Relaxed point defects in ZrGa3 (I4/mmm)

Each is one defect in a periodic cell, named by the atoms that it adds and removes. Nearby atoms may have rearranged, and its site needn't be the most stable one. Unless it was free, the lattice is the bulk crystal's, which may come from another functional.

One interstitial H atom (Ga12HZr4), relaxed in r2SCAN with the lattice free:
17
Lattice="3.9786 3.9786 0 3.975 -3.975 0 -9.9374 9.9374 -8.7302" pbc="T T T"
Zr -1.959 5.931 -6.718
Zr -1.957 9.908 -6.731
Ga -3.946 7.919 -6.605
Ga 0.031 7.921 -6.564
H 2.018 5.933 -4.788
Ga -1.957 4.018 -4.392
Ga -3.872 5.934 -4.392
Ga -0.045 5.929 -4.392
Ga -1.961 7.845 -4.392
Zr 0.029 3.944 -2.165
Zr 4.006 3.946 -2.175
Ga 2.018 5.933 -2.121
Ga 2.016 1.956 -2.046
Ga 3.996 -2.019 -0.059
Ga 2.016 -0.039 -0.059
Ga 5.991 -0.023 -0.059
Ga 4.012 1.956 -0.059
